Relaxed crystal structures

Cs2PbSe2 (Ibam), relaxed in r2SCAN:
{"group": "Ibam", "cell": {"a": 8.058, "b": 14.664, "c": 7.418}, "sites": [["Cs", "8j", 0.1568, 0.3536, 0], ["Pb", "4a", 0, 0, 0.25], ["Se", "8j", 0.2099, 0.1086, 0]]}

CsBiSe2 (C2/c), relaxed in PBE:
{"group": "C2/c", "cell": {"a": 9.696, "b": 11.119, "c": 7.607, "beta": 120.1}, "sites": [["Cs", "4e", 0, 0.1411, 0.25], ["Bi", "4e", 0, 0.5608, 0.25], ["Se", "8f", 0.2001, 0.4135, 0.2042]]}

CsSbSe2 (R-3m), relaxed in r2SCAN:
{"group": "R-3m", "cell": {"a": 4.256, "c": 25.185}, "sites": [["Cs", "3a", 0, 0, 0], ["Sb", "3b", 0, 0, 0.5], ["Se", "6c", 0, 0, 0.2295]]}

CsSbSe2 (Cc), relaxed in r2SCAN:
{"group": "Cc", "cell": {"a": 7.377, "b": 13.86, "c": 7.056, "beta": 88.78}, "sites": [["Sb", "4a", 0.222, 0.04, 0.292], ["Se", "4a", -0.0072, 0.054, 0.0154], ["Se", "4a", 0.2223, 0.2063, 0.421], ["Cs", "4a", 0.2245, 0.6958, 0.427]]}

Cs2PbSe2 (Pm), relaxed in PBE:
{"group": "Pm", "cell": {"a": 5.742, "b": 4.678, "c": 8.801, "beta": 104.19}, "sites": [["Pb", "1a", 0, 0, 0], ["Se", "1b", 0.0451, 0.5, 0.803], ["Se", "1a", 0.3428, 0, 0.2691], ["Cs", "1b", 0.8307, 0.5, 0.3309], ["Cs", "1a", 0.4488, 0, 0.6792]]}

CsSbSe2 (Cm), relaxed in r2SCAN:
{"group": "Cm", "cell": {"a": 13.595, "b": 4.059, "c": 5.702, "beta": 89.78}, "sites": [["Sb", "2a", 0, 0, 0], ["Se", "2a", 0.1788, 0, 0.0506], ["Se", "2a", 0.4747, 0, 0.6904], ["Cs", "2a", 0.7425, 0, 0.5524]]}

Cs2PbSe2 (Pm), relaxed in r2SCAN:
{"group": "Pm", "cell": {"a": 5.692, "b": 4.596, "c": 8.566, "beta": 102.9}, "sites": [["Pb", "1a", 0, 0, 0], ["Se", "1b", 0.041, 0.5, 0.7951], ["Se", "1a", 0.3655, 0, 0.2542], ["Cs", "1b", 0.8587, 0.5, 0.3356], ["Cs", "1a", 0.4618, 0, 0.6762]]}

Cs4PbSe3 (Amm2), relaxed in PBE:
{"group": "Amm2", "cell": {"a": 5.529, "b": 15.757, "c": 8.604}, "sites": [["Pb", "2a", 0, 0, 0], ["Se", "2b", 0.5, 0, 0.7723], ["Se", "4d", 0, 0.1573, 0.1707], ["Cs", "4e", 0.5, 0.2043, 0.9239], ["Cs", "4d", 0, 0.1203, 0.5699]]}

Cs4PbSe3 (Cm), relaxed in PBE:
{"group": "Cm", "cell": {"a": 8.942, "b": 15.327, "c": 6.026, "beta": 73.21}, "sites": [["Pb", "2a", 0.965, 0, 0], ["Se", "2a", 0.7237, 0, 0.4331], ["Se", "4b", 0.1471, 0.1536, -0.0169], ["Cs", "4b", 0.9329, 0.1805, 0.5569], ["Cs", "4b", 0.5193, 0.1248, 1.0447]]}

Cs2PbSe2 (C2/c), relaxed in r2SCAN:
{"group": "C2/c", "cell": {"a": 16.773, "b": 6.975, "c": 8.493, "beta": 118.79}, "sites": [["Cs", "8f", 0.1448, 0.1386, 0.1942], ["Pb", "4e", 0, 0.5939, 0.25], ["Se", "8f", 0.1093, 0.3529, 0.529]]}

Cs2PbSe2 (C2/c), relaxed in PBE:
{"group": "C2/c", "cell": {"a": 11.025, "b": 14.55, "c": 7.488, "beta": 131.4}, "sites": [["Cs", "8f", 0.1503, 0.1461, 0.1519], ["Pb", "4e", 0, 0.5042, 0.25], ["Se", "8f", 0.2116, 0.3932, 0.2241]]}
